Relaxed point defects in Al4GeS4 (Pa-3)

Each is one defect in a periodic cell, named by the atoms that it adds and removes. Nearby atoms may have rearranged, and its site needn't be the most stable one. Unless it was free, the lattice is the bulk crystal's, which may come from another functional.

One S vacancy (Al32Ge8S31), relaxed in r2SCAN:
71
Lattice="11.5262 0 0 0 11.5262 0 11.5262 11.5262 11.5262" pbc="T T T"
Al 10.731 2.533 0.45
Al 6.53 8.341 0.443
Al 8.311 5.292 0.796
Al 8.981 11.069 0.793
S 8.641 1.813 1.046
S 10.538 4.765 0.977
S 8.613 7.562 1.007
S 6.753 10.558 0.977
Ge 4.571 6.938 1.14
Ge 1.149 12.622 1.106
S 4.724 2.897 1.839
Al 12.137 10.456 2.303
Al 3.046 8.437 2.421
Al 5.273 4.996 2.584
Al 14.063 14.036 2.559
S 9.842 10.371 2.786
S 3.931 10.556 2.844
S 7.56 4.744 2.89
S 13.333 4.704 2.873
Al 11.062 4.937 3.204
Al 8.961 8.274 3.193
Al 6.21 10.731 3.193
Al 8.298 14.08 3.227
S 6.789 8.648 3.94
S 10.49 14.386 3.954
Ge 10.384 6.878 4.627
S 14.334 7.602 4.607
S 12.501 10.488 4.612
Ge 6.893 12.652 4.644
S 14.381 13.349 4.763
S 16.287 16.329 4.807
Al 14.703 11.066 4.947
Al 14.059 5.332 4.953
Al 12.295 8.326 5.326
Al 16.479 14.094 5.319
Al 6.569 8.962 6.22
Al 10.741 14.727 6.23
Al 8.357 11.963 6.563
Al 8.966 17.726 6.573
S 10.59 12.483 6.73
S 18.266 18.26 6.744
S 8.665 9.687 6.808
S 8.638 15.45 6.796
Ge 16.148 10.393 6.89
Ge 12.651 16.208 6.934
S 12.54 8.685 7.598
S 16.284 14.428 7.592
Al 14.73 8.997 8.336
Al 16.857 12.33 8.319
Al 14.087 14.76 8.304
Al 11.976 18.144 8.423
S 13.384 12.56 8.611
S 15.44 18.325 8.644
S 19.136 12.535 8.653
S 9.695 18.299 8.677
Al 11.113 12.317 8.964
Al 19.836 14.731 8.987
Al 17.723 18.097 8.967
Al 20.526 20.493 9.01
S 10.505 14.404 9.701
S 18.311 20.191 9.697
Ge 18.408 16.16 10.391
Ge 10.441 21.915 10.423
S 16.349 12.526 10.55
S 14.382 15.474 10.504
S 14.464 21.264 10.535
Al 14.127 12.014 10.708
Al 14.704 17.748 10.74
S 12.506 18.376 10.686
Al 16.479 14.744 11.088
Al 12.427 20.6 11.363
